Relaxed surfaces of Sc3HoSe (Pbcm)

Miller indices refer to the conventional cell with roughly a = 16.1 Å, b = 5.7 Å, c = 5.5 Å. A slab's termination, or an adsorbate's site, needn't be the most stable one. Unless it was free, the lattice is the bulk crystal's, which may come from another functional.

A (100) slab (8 Ho, 24 Sc and 8 Se atoms), relaxed in r2SCAN:
40
Lattice="5.5098 0 0 0 5.6377 0 0 0 44.9062" pbc="T T F"
Se 1.377 2.85 7.594
Se 4.132 5.606 7.594
Ho 1.377 0.07 8.333
Ho 4.132 2.749 8.333
Sc 1.377 3.161 10.42
Sc 4.132 5.296 10.42
Sc 1.377 0.398 11.917
Sc 4.132 2.421 11.917
Sc 1.377 3.252 13.632
Sc 4.132 5.205 13.632
Sc 1.377 0.433 15.277
Sc 4.132 2.386 15.277
Sc 1.377 3.218 16.974
Sc 4.132 5.239 16.974
Sc 1.377 0.34 18.48
Sc 4.132 2.479 18.48
Ho 1.377 2.869 20.679
Ho 4.132 5.588 20.679
Se 1.377 0.022 21.241
Se 4.132 2.797 21.241
Se 1.377 2.841 23.666
Se 4.132 5.615 23.666
Ho 1.377 0.05 24.227
Ho 4.132 2.769 24.227
Sc 1.377 3.159 26.426
Sc 4.132 5.298 26.426
Sc 1.377 0.399 27.932
Sc 4.132 2.42 27.932
Sc 1.377 3.252 29.629
Sc 4.132 5.204 29.629
Sc 1.377 0.433 31.274
Sc 4.132 2.386 31.274
Sc 1.377 3.217 32.989
Sc 4.132 5.24 32.989
Sc 1.377 0.342 34.486
Sc 4.132 2.476 34.486
Ho 1.377 2.889 36.573
Ho 4.132 5.568 36.573
Se 1.377 0.031 37.312
Se 4.132 2.788 37.312

A (010) slab (16 Ho, 48 Sc and 16 Se atoms), relaxed in r2SCAN:
80
Lattice="5.5098 0 0 0 31.9917 0 0 0 24.6619" pbc="T T F"
Sc 4.132 2.561 7.804
Se 4.132 9.258 7.806
Sc 4.132 18.557 7.804
Se 4.132 25.253 7.806
Se 1.377 6.697 7.866
Sc 4.132 15.032 7.859
Se 1.377 22.693 7.866
Sc 4.132 31.028 7.859
Sc 4.132 11.907 8.1
Sc 4.132 27.903 8.1
Ho 4.132 6.394 8.244
Ho 4.132 22.39 8.244
Ho 1.377 9.576 8.307
Ho 1.377 25.571 8.307
Sc 1.377 4.053 8.535
Sc 1.377 20.049 8.535
Sc 1.377 0.839 8.596
Sc 1.377 13.489 8.559
Sc 1.377 16.835 8.596
Sc 1.377 29.485 8.559
Sc 4.132 0.869 10.456
Sc 4.132 4.071 10.53
Sc 4.132 16.865 10.456
Sc 4.132 20.067 10.53
Sc 4.132 13.512 10.639
Sc 4.132 29.508 10.639
Ho 4.132 9.803 10.845
Ho 4.132 25.799 10.845
Ho 1.377 6.186 10.94
Se 4.132 6.831 10.947
Ho 1.377 22.181 10.94
Se 4.132 22.827 10.947
Se 1.377 9.165 10.976
Se 1.377 25.161 10.976
Sc 1.377 11.939 11.198
Sc 1.377 27.934 11.198
Sc 1.377 2.572 11.327
Sc 1.377 15.207 11.32
Sc 1.377 18.568 11.327
Sc 1.377 31.203 11.32
Sc 4.132 2.572 13.335
Sc 4.132 15.207 13.342
Sc 4.132 18.568 13.335
Sc 4.132 31.203 13.342
Sc 4.132 11.939 13.464
Sc 4.132 27.934 13.464
Ho 4.132 6.186 13.722
Se 1.377 6.831 13.715
Se 4.132 9.165 13.685
Ho 4.132 22.181 13.722
Se 1.377 22.827 13.715
Se 4.132 25.161 13.685
Ho 1.377 9.803 13.817
Ho 1.377 25.799 13.817
Sc 1.377 13.512 14.023
Sc 1.377 29.508 14.023
Sc 1.377 4.071 14.132
Sc 1.377 20.067 14.132
Sc 1.377 0.869 14.206
Sc 1.377 16.865 14.206
Sc 4.132 0.839 16.066
Sc 4.132 4.053 16.127
Sc 4.132 13.489 16.103
Sc 4.132 16.835 16.066
Sc 4.132 20.049 16.127
Sc 4.132 29.485 16.103
Ho 1.377 6.394 16.417
Ho 4.132 9.576 16.355
Ho 1.377 22.39 16.417
Ho 4.132 25.571 16.355
Sc 1.377 11.907 16.562
Sc 1.377 27.903 16.562
Se 4.132 6.697 16.796
Sc 1.377 15.032 16.803
Se 4.132 22.693 16.796
Sc 1.377 31.028 16.803
Sc 1.377 2.561 16.858
Se 1.377 9.258 16.856
Sc 1.377 18.557 16.858
Se 1.377 25.253 16.856

A (011) slab (24 Ho, 72 Sc and 24 Se atoms), relaxed in r2SCAN:
120
Lattice="7.883 0 0 0 31.9917 0 0 0 25.7959" pbc="T T F"
Se 1.01 9.178 7.725
Se 1.01 25.174 7.725
Se 4.987 9.194 7.755
Se 4.987 25.19 7.755
Sc 0.713 2.655 7.938
Sc 0.794 11.819 7.943
Sc 0.654 15.19 7.942
Sc 0.713 18.651 7.938
Sc 0.794 27.815 7.943
Sc 0.654 31.186 7.942
Ho 0.989 6.343 8.087
Ho 5.005 6.328 8.13
Ho 0.989 22.339 8.087
Ho 5.005 22.323 8.13
Sc 5.043 11.876 8.247
Sc 5.043 27.872 8.247
Sc 5.051 2.599 8.416
Sc 5.02 15.214 8.42
Sc 5.051 18.595 8.416
Sc 5.02 31.21 8.42
Sc 2.62 0.903 9.826
Ho 2.974 9.65 9.766
Ho 6.958 9.658 9.84
Sc 2.633 13.459 9.778
Sc 2.62 16.899 9.826
Ho 2.974 25.646 9.766
Ho 6.958 25.654 9.84
Sc 2.633 29.455 9.778
Sc 2.691 4.089 9.882
Sc 2.691 20.085 9.882
Se 3.007 6.792 9.96
Se 6.957 6.777 10.002
Se 3.007 22.788 9.96
Se 6.957 22.773 10.002
Sc 7.175 13.471 10.12
Sc 7.175 29.467 10.12
Sc 7.188 0.869 10.21
Sc 7.188 16.865 10.21
Sc 7.172 4.061 10.251
Sc 7.172 20.057 10.251
Sc 4.769 11.917 11.601
Sc 4.708 15.174 11.631
Sc 4.769 27.913 11.601
Sc 4.708 31.17 11.631
Sc 4.738 2.564 11.713
Sc 4.738 18.56 11.713
Se 1.074 9.192 11.849
Se 4.982 9.194 11.825
Se 1.074 25.188 11.849
Se 4.982 25.189 11.825
Ho 4.968 6.247 11.945
Ho 4.968 22.243 11.945
Ho 1.101 6.274 12.013
Ho 1.101 22.27 12.013
Sc 1.244 11.906 12.07
Sc 1.244 27.902 12.07
Sc 1.333 15.143 12.193
Sc 1.333 31.139 12.193
Sc 1.322 2.539 12.276
Sc 1.322 18.535 12.276
Sc 6.742 13.457 13.52
Sc 6.742 29.453 13.52
Sc 6.731 0.853 13.603
Sc 6.731 16.849 13.603
Sc 6.82 4.089 13.726
Sc 6.82 20.085 13.726
Ho 6.963 9.722 13.783
Ho 6.963 25.717 13.783
Se 6.99 6.804 13.947
Ho 3.096 9.749 13.851
Se 6.99 22.8 13.947
Ho 3.096 25.745 13.851
Se 3.082 6.802 13.971
Se 3.082 22.798 13.971
Sc 3.325 13.432 14.083
Sc 3.325 29.427 14.083
Sc 3.356 0.821 14.165
Sc 3.295 4.079 14.195
Sc 3.356 16.817 14.165
Sc 3.295 20.075 14.195
Sc 0.892 11.935 15.545
Sc 0.892 27.931 15.545
Sc 0.876 15.127 15.586
Sc 0.876 31.122 15.586
Sc 0.889 2.525 15.676
Sc 0.889 18.521 15.676
Se 1.107 9.218 15.794
Se 5.057 9.204 15.836
Se 1.107 25.214 15.794
Se 5.057 25.2 15.836
Sc 5.373 11.906 15.914
Sc 5.373 27.902 15.914
Sc 5.431 2.537 16.018
Ho 1.106 6.338 15.956
Ho 5.09 6.346 16.03
Sc 5.444 15.092 15.97
Sc 5.431 18.533 16.018
Ho 1.106 22.333 15.956
Ho 5.09 22.341 16.03
Sc 5.444 31.088 15.97
Sc 3.044 0.782 17.376
Sc 3.013 13.397 17.38
Sc 3.044 16.778 17.376
Sc 3.013 29.393 17.38
Sc 3.021 4.12 17.549
Sc 3.021 20.115 17.549
Ho 3.059 9.668 17.666
Ho 7.075 9.653 17.709
Ho 7.075 25.649 17.709
Ho 3.059 25.664 17.666
Sc 7.41 0.806 17.854
Sc 7.27 4.177 17.852
Sc 7.351 13.341 17.858
Sc 7.41 16.802 17.854
Sc 7.27 20.173 17.852
Sc 7.351 29.337 17.858
Se 3.077 6.802 18.041
Se 3.077 22.798 18.041
Se 7.054 6.817 18.071
Se 7.054 22.813 18.071
